Relaxed crystal structures

NaLi3TiSe4 (P-43m), relaxed in HSEsol:
{"group": "P-43m", "cell": {"a": 6.118}, "sites": [["Na", "1a", 0, 0, 0], ["Li", "3c", 0, 0.5, 0.5], ["Ti", "1b", 0.5, 0.5, 0.5], ["Se", "4e", 0.278, 0.278, 0.278]]}

Cu4TiSe4 (P-43m), relaxed in HSEsol:
{"group": "P-43m", "cell": {"a": 5.585}, "sites": [["Cu", "1a", 0, 0, 0], ["Cu", "3c", 0, 0.5, 0.5], ["Ti", "1b", 0.5, 0.5, 0.5], ["Se", "4e", 0.2522, 0.2522, 0.2522]]}

Cs2Cu2TiSe4 (P42/mcm), relaxed in HSEsol:
{"group": "P4_2/mcm", "cell": {"a": 5.823, "c": 14.192}, "sites": [["Cs", "4j", 0.2596, 0.2596, 0.5], ["Ti", "2b", 0, 0, 0.25], ["Cu", "4e", 0, 0.5, 0.25], ["Se", "8o", 0.2383, 0.2383, 0.1558]]}

K2Cu2TiS4 (P42/mcm), relaxed in HSEsol:
{"group": "P4_2/mcm", "cell": {"a": 5.508, "c": 12.718}, "sites": [["K", "4j", 0.2587, 0.2587, 0.5], ["Ti", "2b", 0, 0, 0.25], ["Cu", "4e", 0, 0.5, 0.25], ["S", "8o", 0.2372, 0.2372, 0.1493]]}

K2Li2TiS4 (P42/mcm), relaxed in HSEsol:
{"group": "P4_2/mcm", "cell": {"a": 5.783, "c": 12.643}, "sites": [["K", "4j", 0.2565, 0.2565, 0.5], ["Ti", "2b", 0, 0, 0.25], ["Li", "4e", 0, 0.5, 0.25], ["S", "8o", 0.2244, 0.2244, 0.1491]]}

Li4TiS4 (P-43m), relaxed in HSEsol:
{"group": "P-43m", "cell": {"a": 5.704}, "sites": [["Li", "1a", 0, 0, 0], ["Li", "3c", 0, 0.5, 0.5], ["Ti", "1b", 0.5, 0.5, 0.5], ["S", "4e", 0.2736, 0.2736, 0.2736]]}

Na4TiSe4 (P-421c), relaxed in r2SCAN:
{"group": "P-42_1c", "cell": {"a": 8.069, "c": 7.195}, "sites": [["Na", "8e", 0.3013, 0.0911, 0.4672], ["Ti", "2a", 0, 0, 0], ["Se", "8e", 0.087, 0.2327, 0.1842]]}

K2Na2TiS4 (P-4), relaxed in r2SCAN:
{"group": "P-4", "cell": {"a": 8.163, "c": 7.18}, "sites": [["Na", "4h", 0.2918, 0.1078, 0.4731], ["K", "4h", 0.8009, 0.4253, 0.0459], ["Ti", "1a", 0, 0, 0], ["Ti", "1d", 0.5, 0.5, 0.5], ["S", "4h", 0.0827, 0.2101, 0.1875], ["S", "4h", 0.5736, 0.2712, 0.3385]]}

Na4TiSe4 (P-421c), relaxed in HSEsol:
{"group": "P-42_1c", "cell": {"a": 8.016, "c": 7.138}, "sites": [["Na", "8e", 0.3008, 0.0909, 0.4671], ["Ti", "2a", 0, 0, 0], ["Se", "8e", 0.0867, 0.2322, 0.1835]]}

K2Ag2TiS4 (P42/mcm), relaxed in r2SCAN:
{"group": "P4_2/mcm", "cell": {"a": 5.915, "c": 13.035}, "sites": [["K", "4j", 0.2577, 0.2577, 0.5], ["Ti", "2b", 0, 0, 0.25], ["Ag", "4e", 0, 0.5, 0.25], ["S", "8o", 0.2169, 0.2169, 0.1419]]}

Cs2Cu2TiS4 (P42/mcm), relaxed in HSEsol:
{"group": "P4_2/mcm", "cell": {"a": 5.619, "c": 13.688}, "sites": [["Cs", "4j", 0.2614, 0.2614, 0.5], ["Ti", "2b", 0, 0, 0.25], ["Cu", "4e", 0, 0.5, 0.25], ["S", "8o", 0.2349, 0.2349, 0.1584]]}

K2Li2TiS4 (Ibam), relaxed in HSEsol:
{"group": "Ibam", "cell": {"a": 5.736, "b": 10.789, "c": 13.068}, "sites": [["K", "8j", 0.7342, 0.124, 0], ["Ti", "4a", 0, 0, 0.25], ["Li", "8g", 0, 0.2781, 0.25], ["S", "16k", 0.2097, 0.1233, 0.1468]]}

K2Li2TiS4 (Ccce), relaxed in HSEsol:
{"group": "Ccce", "origin": 1, "cell": {"a": 5.821, "b": 13.081, "c": 10.712}, "sites": [["K", "8h", 0.25, 0.25, 0.8758], ["Ti", "4a", 0, 0, 0], ["Li", "8g", 0, 0, 0.2802], ["S", "16i", 0.2077, 0.1029, 0.1237]]}
